Relaxed structures from a DFT study of gaseous GaCpMe; name: (cyclopentadienyl)(methyl)gallium

They can include metastable forms and fragments. An ion may have rearranged or come apart. Learned potentials proposed many of the starting structures.

The neutral form of GaCpMe (6 C, 1 Ga and 8 H atoms, doublet), relaxed in ωB97X-D3(BJ):
15
pbc="F F F"
Ga -1.078 0.185 -0.017
C 1.158 0.103 0.083
C 0.739 -0.874 1.034
C 0.277 -2.018 0.312
C 0.348 -1.731 -1.06
C 0.856 -0.404 -1.214
H 1.606 1.071 0.309
H 0.843 -0.795 2.116
H -0.118 -2.931 0.759
H 0.016 -2.38 -1.871
H 1.066 0.099 -2.159
C -1.397 2.155 0.374
H -2.47 2.392 0.369
H -0.967 2.382 1.362
H -0.879 2.746 -0.397

The cation of GaCpMe (6 C, 1 Ga and 8 H atoms, charge +1, singlet), relaxed in ωB97X-D3(BJ):
15
pbc="F F F"
Ga 0.47 -0.051 0.387
C -0.615 1.25 -0.965
C -0.145 0.105 -1.686
C -0.737 -1.061 -1.1
C -1.574 -0.636 -0.017
C -1.499 0.793 0.066
H -0.353 2.289 -1.17
H 0.541 0.119 -2.534
H -0.585 -2.09 -1.427
H -2.165 -1.285 0.63
H -2.026 1.422 0.785
C 1.962 -0.194 1.589
H 1.749 -0.962 2.345
H 2.857 -0.474 1.017
H 2.121 0.776 2.079

The anion of GaCpMe (6 C, 1 Ga and 8 H atoms, charge -1, singlet), relaxed in ωB97X-D3(BJ):
15
pbc="F F F"
Ga 1.426 -0.714 -0.34
C -1.566 -0.898 -0.568
C -0.879 -0.163 0.432
C -0.407 1.048 -0.167
C -0.82 1.042 -1.524
C -1.534 -0.151 -1.767
H -2.026 -1.881 -0.433
H -0.782 -0.435 1.486
H 0.121 1.855 0.347
H -0.593 1.818 -2.261
H -1.927 -0.476 -2.734
C 2.141 -0.298 1.603
H 1.818 -1.114 2.283
H 3.248 -0.286 1.61
H 1.78 0.655 2.033
